Relaxed structures: R-3m KDyS2(10-14) on Pm-3m BaSnO3(100)

1 cell of KDyS2(10-14) on 2 of BaSnO3(100), with [1-210] along [010]; the film is strained by +2.6% and −4.4% in the plane and +0.7% along its normal. The learned potential PET-MAD placed the film on the substrate, for up to three pairs of terminations. DFT then relaxed up to 6 Å on each side of the interface, with the rest of the substrate held and the rest of the film rigid, and the same atoms of each slab alone.

The interface (10 Ba, 7 Dy, 7 K, 30 O, 14 S and 10 Sn atoms), relaxed in r2SCAN+rVV10:
78
Lattice="4.1233 0 0 0 8.2465 0 0 0 51.84" pbc="T T F"
O 2.059 2.06 6.536
O 2.059 6.183 6.536
Ba 0.001 4.122 6.66
Ba 0.001 8.245 6.66
O 0 2.06 8.596
Sn 2.061 2.059 8.575
O 2.062 4.122 8.596
O 0 6.183 8.596
Sn 2.061 6.183 8.575
O 2.062 8.245 8.596
O 2.061 2.062 10.646
O 2.061 6.185 10.646
Ba 4.121 4.12 10.675
Ba 4.121 8.244 10.675
O 2.062 0 12.709
O 0 2.062 12.709
Sn 2.062 2.062 12.709
O 2.062 4.123 12.709
O 0 6.185 12.709
Sn 2.062 6.185 12.709
Ba 0 0 14.771
O 2.062 2.062 14.771
Ba 0 4.123 14.771
O 2.062 6.185 14.771
O 2.062 0 16.832
O 0 2.062 16.832
Sn 2.062 2.062 16.832
O 2.062 4.123 16.832
O 0 6.185 16.832
Sn 2.062 6.185 16.832
Ba 0 0 18.894
O 2.062 2.062 18.894
Ba 0 4.123 18.894
O 2.062 6.185 18.894
O 2.062 0 20.937
O 0 2.077 20.954
Sn 2.062 2.062 20.953
O 2.062 4.124 20.959
O 0 6.172 20.956
Sn 2.062 6.185 20.954
O 2.062 2.036 23.012
Ba 0 4.128 23.001
O 2.062 6.205 23.017
Ba 0 8.245 22.996
O 2.062 4.11 24.935
O 0.001 1.835 25.146
Sn 2.062 2.087 25.078
Sn 2.062 6.153 25.087
O 0.001 6.423 25.091
O 2.062 0.017 25.157
Dy 0.001 8.224 26.824
K 0.001 4.112 27.295
S 2.062 6.405 27.504
S 2.062 1.833 27.56
S 0.001 8.187 29.915
Dy 2.063 1.672 30.312
K 2.063 5.865 30.425
S 0.001 3.527 30.519
S 2.063 1.606 33.035
Dy 0.001 3.434 33.243
K 0.001 7.558 33.243
S 2.062 5.264 33.455
S 0.002 3.395 35.99
K 2.063 1.1 36.199
Dy 2.063 5.223 36.199
S 0 7.053 36.41
S 2.063 5.184 38.946
K 0.001 2.889 39.154
Dy 0.001 7.012 39.154
S 2.062 0.596 39.366
S 0.002 6.974 41.922
Dy 2.062 0.519 42.127
K 2.065 4.704 42.13
S 0 2.384 42.225
S 2.065 0.603 44.87
Dy 4.122 2.478 44.862
S 2.063 4.156 45.263
K 0.005 6.511 45.275

The strained slab of R-3m KDyS2(10-14) alone (7 Dy, 7 K and 14 S atoms), relaxed in r2SCAN+rVV10:
28
Lattice="4.1233 0 0 0 8.2465 0 0 0 32" pbc="T T F"
K 0.004 3.948 6.928
S 2.065 6.315 6.943
S 2.065 1.613 7.342
Dy 0.003 7.996 7.356
S 0.003 8.073 9.972
Dy 2.064 1.688 10.082
K 2.065 5.748 10.078
S 0.003 3.473 10.282
S 2.065 1.605 12.835
Dy 0.003 3.433 13.043
K 0.003 7.556 13.043
S 2.064 5.263 13.255
S 0.004 3.393 15.79
K 2.064 1.099 15.999
Dy 2.064 5.222 15.999
S 0.002 7.052 16.211
S 2.065 5.182 18.746
K 0.003 2.887 18.955
Dy 0.003 7.011 18.954
S 2.064 0.594 19.166
S 0.004 6.972 21.722
Dy 2.064 0.517 21.927
K 2.066 4.702 21.93
S 0.002 2.383 22.026
S 2.067 0.601 24.67
Dy 0.001 2.476 24.662
S 2.065 4.154 25.063
K 0.007 6.51 25.076

The interface (10 Ba, 7 Dy, 7 K, 30 O, 14 S and 10 Sn atoms), relaxed in r2SCAN+rVV10:
78
Lattice="4.1233 0 0 0 8.2465 0 0 0 53.76" pbc="T T F"
Sn 2.06 2.06 7.32
O 4.122 2.059 7.301
O 2.064 4.122 7.301
Sn 2.06 6.184 7.32
O 4.122 6.182 7.301
O 2.064 8.245 7.301
O 2.062 2.061 9.346
Ba 4.122 4.12 9.292
O 2.062 6.184 9.346
Ba 4.122 8.243 9.292
O 0.001 2.061 11.402
Sn 2.062 2.06 11.408
O 2.064 4.122 11.403
O 0.001 6.184 11.402
Sn 2.062 6.183 11.408
O 2.064 8.245 11.403
Ba 0 0 13.463
O 2.062 2.062 13.463
Ba 0 4.123 13.463
O 2.062 6.185 13.463
O 2.062 0 15.524
O 0 2.062 15.524
Sn 2.062 2.062 15.524
O 2.062 4.123 15.524
O 0 6.185 15.524
Sn 2.062 6.185 15.524
Ba 0 0 17.586
O 2.062 2.062 17.586
Ba 0 4.123 17.586
O 2.062 6.185 17.586
O 2.062 0 19.647
O 0 2.062 19.647
Sn 2.062 2.062 19.647
O 2.062 4.123 19.647
O 0 6.185 19.647
Sn 2.062 6.185 19.647
O 2.062 2.063 21.692
Ba 0 4.141 21.684
O 2.062 6.186 21.723
Ba 0 8.228 21.686
O 0 2.05 23.655
Sn 2.062 2.057 23.737
O 2.062 4.149 23.738
O 2.062 8.222 23.743
O 0 6.192 23.825
Sn 2.062 6.189 23.839
Ba 0 4.042 25.623
Ba 0 0.08 25.666
O 2.062 2.053 25.754
O 2.062 6.208 26.007
Dy 2.062 6.152 28.355
S 0.001 4.4 28.548
K 2.062 2.088 28.57
S 0.001 8.014 28.676
S 2.063 6.186 31.193
Dy 0.001 7.951 31.463
K 0.001 3.88 31.552
S 2.063 1.543 31.674
S 0.001 7.888 34.202
Dy 2.062 1.469 34.41
K 2.062 5.593 34.411
S 0 3.299 34.622
S 2.063 1.43 37.157
Dy 0.001 3.258 37.366
K 0.001 7.381 37.366
S 2.061 5.088 37.578
S 0.001 3.219 40.113
K 2.062 0.924 40.322
Dy 2.062 5.047 40.322
S 0 6.877 40.533
S 2.063 5.009 43.089
K 0.003 2.739 43.297
Dy 0 6.8 43.294
S 2.061 0.419 43.393
Dy 2.06 0.513 46.029
S 0.003 6.884 46.037
S 0.001 2.191 46.43
K 2.066 4.546 46.443
